Relaxed structures from a DFT study of these cases:
- HfCl4 adsorbed on a full inhibitor layer of bis(dimethylamino)dimethylsilane (bound by SiMe2(NMe2)2 → SiC4H12N* + C2H6N*; 1.3 per nm²), less one molecule per cell, on bare W(110)
- the reaction [C2H6N]* + HfCl4 → Cl* + [C2H6N]HfCl3 at a full inhibitor layer of bis(dimethylamino)dimethylsilane (bound by SiMe2(NMe2)2 → SiC4H12N* + C2H6N*; 1.3 per nm²) on bare W(110)
- the reaction HfCl4 → HfCl3* + Cl* at a full inhibitor layer of bis(dimethylamino)dimethylsilane (bound by SiMe2(NMe2)2 → SiC4H12N* + C2H6N*; 1.3 per nm²), less one molecule per cell, on bare W(110)
- HfCl4 adsorbed on a full inhibitor layer of bis(dimethylamino)dimethylsilane (bound by SiMe2(NMe2)2 → SiC4H12N* + C2H6N*; 1.3 per nm²) on bare W(110)
- the reaction HfCl4 → HfCl3* + Cl* at a full inhibitor layer of bis(dimethylamino)dimethylsilane (bound by SiMe2(NMe2)2 → SiC4H12N* + C2H6N*; 1.3 per nm²) on bare W(110)

They can include metastable forms and reference structures, such as a clean host or a free molecule. Learned potentials proposed many of the starting structures, and made any amorphous part.

A slab (C6Cl4H18HfN2SiW84), relaxed in r2SCAN+rVV10 with the first 42 atoms held:
116
Lattice="12.9382 0 0 -5.9863 11.47 0 0 0 25" pbc="T T F"
W 3.862 0.273 6
W 11.586 0.819 6
W 6.373 1.365 6
W 1.159 1.912 6
W 8.883 2.458 6
W 3.669 3.004 6
W -1.545 3.55 6
W 6.179 4.096 6
W 0.965 4.643 6
W 8.69 5.189 6
W 3.476 5.735 6
W -1.738 6.281 6
W 5.986 6.827 6
W 0.772 7.374 6
W 8.497 7.92 6
W 3.283 8.466 6
W -1.931 9.012 6
W 5.793 9.558 6
W 0.579 10.104 6
W -4.635 10.651 6
W 3.09 11.197 6
W 0 0 8.235
W 7.724 0.546 8.235
W 2.51 1.092 8.235
W 10.235 1.639 8.235
W 5.021 2.185 8.235
W -0.193 2.731 8.235
W 7.531 3.277 8.235
W 2.317 3.823 8.235
W 10.042 4.37 8.235
W 4.828 4.916 8.235
W -0.386 5.462 8.235
W 7.338 6.008 8.235
W 2.124 6.554 8.235
W -3.09 7.101 8.235
W 4.635 7.647 8.235
W -0.579 8.193 8.235
W 7.145 8.739 8.235
W 1.931 9.285 8.235
W -3.283 9.832 8.235
W 4.441 10.378 8.235
W -0.772 10.924 8.235
W 3.858 0.277 10.476
W 11.58 0.815 10.491
W 6.392 1.369 10.478
W 1.16 1.917 10.482
W 8.882 2.439 10.478
W 3.681 2.992 10.454
W -1.531 3.56 10.48
W 6.189 4.1 10.475
W 0.954 4.64 10.475
W 8.685 5.181 10.472
W 3.475 5.734 10.46
W -1.739 6.282 10.46
W 5.992 6.838 10.466
W 0.77 7.367 10.468
W 8.491 7.91 10.48
W 3.294 8.477 10.47
W -1.932 9.018 10.458
W 5.791 9.558 10.47
W 0.576 10.118 10.472
W -4.639 10.653 10.472
W 3.084 11.19 10.486
W 10.232 1.642 12.599
W 5.008 2.211 12.624
W 2.354 3.822 12.642
W 10.045 4.372 12.583
W 4.825 4.971 12.577
W -3.096 7.103 12.594
W 4.642 7.652 12.605
W -0.586 8.227 12.614
W 7.151 8.724 12.638
W 1.913 9.27 12.633
W -3.287 9.824 12.63
W -0.772 10.911 12.608
W -5.977 11.46 12.609
W 2.49 1.026 12.655
W 7.472 3.308 12.701
W -0.414 5.508 12.709
W 7.376 6.011 12.723
W 2.129 6.537 12.658
W 7.719 0.579 12.752
W -0.174 2.742 12.755
W 4.456 10.38 12.785
N 7.431 4.647 14.457
Cl 3.295 2.352 14.617
H 7.63 1.48 14.713
H 9.561 4.599 14.795
H 5.307 4.694 14.822
Si 2.463 10.377 14.861
Hf 1.219 4.664 15.027
N 4.3 10.357 15.055
H 10.597 0.965 15.317
C 8.606 4.67 15.344
Cl -0.761 6.036 15.282
H 4.305 8.237 15.251
C 7.819 0.623 15.418
Cl -0.063 2.615 15.351
C 6.266 4.629 15.36
H 5.869 9.033 15.543
H 6.02 11.42 15.633
C 10.92 0.016 15.749
C 4.789 9.116 15.692
H 6.865 0.464 15.924
H 6.227 3.701 15.946
H 8.657 5.604 15.916
H 8.577 3.821 16.039
H 6.298 5.486 16.044
H 8.541 1.048 16.12
H 2.056 8.234 16.13
H 0.676 9.33 16.178
C 1.766 9.279 16.23
Cl 2.789 5.433 16.634
H 10.677 0.003 16.82
H 4.567 9.121 16.766
H 2.083 9.642 17.215

A slab (C6H18N2SiW84), relaxed in r2SCAN+rVV10 with the first 42 atoms held:
111
Lattice="12.9382 0 0 -5.9863 11.47 0 0 0 25" pbc="T T F"
W 3.862 0.273 6
W 11.586 0.819 6
W 6.373 1.365 6
W 1.159 1.912 6
W 8.883 2.458 6
W 3.669 3.004 6
W -1.545 3.55 6
W 6.179 4.096 6
W 0.965 4.643 6
W 8.69 5.189 6
W 3.476 5.735 6
W -1.738 6.281 6
W 5.986 6.827 6
W 0.772 7.374 6
W 8.497 7.92 6
W 3.283 8.466 6
W -1.931 9.012 6
W 5.793 9.558 6
W 0.579 10.104 6
W -4.635 10.651 6
W 3.09 11.197 6
W 0 0 8.235
W 7.724 0.546 8.235
W 2.51 1.092 8.235
W 10.235 1.639 8.235
W 5.021 2.185 8.235
W -0.193 2.731 8.235
W 7.531 3.277 8.235
W 2.317 3.823 8.235
W 10.042 4.37 8.235
W 4.828 4.916 8.235
W -0.386 5.462 8.235
W 7.338 6.008 8.235
W 2.124 6.554 8.235
W -3.09 7.101 8.235
W 4.635 7.647 8.235
W -0.579 8.193 8.235
W 7.145 8.739 8.235
W 1.931 9.285 8.235
W -3.283 9.832 8.235
W 4.441 10.378 8.235
W -0.772 10.924 8.235
W 3.858 0.27 10.471
W 11.576 0.802 10.48
W 6.382 1.372 10.482
W 1.157 1.913 10.468
W 8.88 2.442 10.477
W 3.669 2.998 10.466
W -1.541 3.552 10.464
W 6.188 4.104 10.48
W 0.967 4.643 10.475
W 8.686 5.184 10.481
W 3.474 5.733 10.466
W -1.736 6.285 10.463
W 5.989 6.834 10.469
W 0.777 7.376 10.467
W 8.489 7.912 10.48
W 3.297 8.476 10.472
W -1.931 9.013 10.467
W 5.792 9.557 10.468
W 0.575 10.118 10.47
W -4.638 10.649 10.473
W 3.082 11.191 10.487
W 2.51 1.099 12.637
W 10.249 1.651 12.599
W 4.99 2.189 12.621
W -0.176 2.72 12.631
W 2.299 3.815 12.641
W 10.084 4.377 12.601
W 4.785 4.913 12.595
W -0.371 5.468 12.633
W 2.116 6.569 12.632
W -3.074 7.098 12.631
W 4.639 7.644 12.606
W -0.582 8.195 12.631
W 7.154 8.713 12.633
W 1.921 9.28 12.645
W -3.292 9.822 12.635
W -0.788 10.923 12.616
W -5.969 11.465 12.614
W 7.717 0.587 12.739
W 7.487 3.307 12.7
W 7.382 6.001 12.725
W 4.46 10.384 12.787
N 7.443 4.636 14.465
H 7.563 1.452 14.74
H 5.322 4.592 14.83
H 9.57 4.646 14.817
Si 2.516 10.4 14.863
N 4.355 10.507 15.054
H 10.484 1.151 15.228
C 7.772 0.599 15.438
C 6.281 4.604 15.371
C 8.611 4.67 15.361
H 4.521 8.412 15.357
H 11.977 0.27 15.562
H 6.02 9.327 15.587
C 10.89 0.245 15.691
C 4.939 9.341 15.75
H 6.812 0.381 15.909
H 6.288 3.694 15.987
H 8.599 3.805 16.037
H 6.284 5.483 16.027
H 8.63 5.592 15.954
H 2.259 8.222 16.11
H 8.448 1.044 16.173
H 0.82 9.233 16.201
C 1.912 9.247 16.235
H 10.656 0.256 16.764
H 4.732 9.394 16.826
H 2.225 9.619 17.217

A slab (C6Cl4H18HfN2SiW84), relaxed in r2SCAN+rVV10 with the first 42 atoms held:
116
Lattice="12.9382 0 0 -5.9863 11.47 0 0 0 25" pbc="T T F"
W 3.862 0.273 6
W 11.586 0.819 6
W 6.373 1.365 6
W 1.159 1.912 6
W 8.883 2.458 6
W 3.669 3.004 6
W -1.545 3.55 6
W 6.179 4.096 6
W 0.965 4.643 6
W 8.69 5.189 6
W 3.476 5.735 6
W -1.738 6.281 6
W 5.986 6.827 6
W 0.772 7.374 6
W 8.497 7.92 6
W 3.283 8.466 6
W -1.931 9.012 6
W 5.793 9.558 6
W 0.579 10.104 6
W -4.635 10.651 6
W 3.09 11.197 6
W 0 0 8.235
W 7.724 0.546 8.235
W 2.51 1.092 8.235
W 10.235 1.639 8.235
W 5.021 2.185 8.235
W -0.193 2.731 8.235
W 7.531 3.277 8.235
W 2.317 3.823 8.235
W 10.042 4.37 8.235
W 4.828 4.916 8.235
W -0.386 5.462 8.235
W 7.338 6.008 8.235
W 2.124 6.554 8.235
W -3.09 7.101 8.235
W 4.635 7.647 8.235
W -0.579 8.193 8.235
W 7.145 8.739 8.235
W 1.931 9.285 8.235
W -3.283 9.832 8.235
W 4.441 10.378 8.235
W -0.772 10.924 8.235
W 3.863 0.272 10.472
W 11.576 0.807 10.474
W 6.38 1.368 10.502
W 1.146 1.923 10.461
W 8.875 2.441 10.485
W 3.663 2.993 10.481
W -1.553 3.553 10.456
W 6.181 4.084 10.499
W 0.963 4.642 10.48
W 8.683 5.181 10.475
W 3.473 5.727 10.462
W -1.737 6.286 10.465
W 5.989 6.832 10.459
W 0.775 7.378 10.461
W 8.496 7.92 10.479
W 3.296 8.474 10.473
W -1.928 9.018 10.465
W 5.792 9.548 10.461
W 0.595 10.115 10.46
W -4.635 10.656 10.461
W 3.081 11.193 10.477
W 2.453 1.087 12.641
W 10.255 1.645 12.595
W -0.198 2.708 12.638
W 10.082 4.374 12.602
W 4.785 4.915 12.597
W -0.38 5.494 12.62
W 2.107 6.568 12.631
W -3.076 7.085 12.61
W 4.635 7.622 12.602
W -0.583 8.193 12.63
W 7.135 8.701 12.608
W 1.917 9.284 12.632
W -0.748 10.888 12.628
W 6.92 11.423 12.579
W 7.498 3.317 12.718
W 2.325 3.889 12.656
W 7.4 6.002 12.697
W -3.313 9.85 12.749
W 7.734 0.582 12.764
W 4.985 2.164 12.77
W 4.466 10.367 12.761
N 7.519 4.721 14.464
Cl 1.493 2.551 14.581
H 7.566 1.436 14.731
H 9.663 4.558 14.765
Si 2.62 10.439 14.844
H 5.425 4.859 14.907
N 4.459 10.454 15.025
Hf -2.036 11.468 14.971
H 10.734 1.083 15.22
Cl 4.794 2.267 15.323
C 8.72 4.742 15.314
H 4.547 8.344 15.277
Cl -3.667 9.591 15.261
C 7.96 0.651 15.436
C 6.403 4.929 15.403
H 12.171 0.096 15.497
H 6.083 9.2 15.515
C 11.087 0.146 15.658
C 5.004 9.249 15.687
H 8.848 5.713 15.808
H 6.475 5.928 15.85
H 2.36 8.187 15.936
H 8.733 1.184 15.992
H 7.109 0.441 16.088
H 8.657 3.955 16.076
H 0.91 9.184 16.092
C 1.999 9.198 16.119
H 6.41 4.18 16.202
H 10.894 0.155 16.739
H 4.808 9.282 16.765
Cl -1.032 10.755 17.037
H 2.306 9.516 17.122
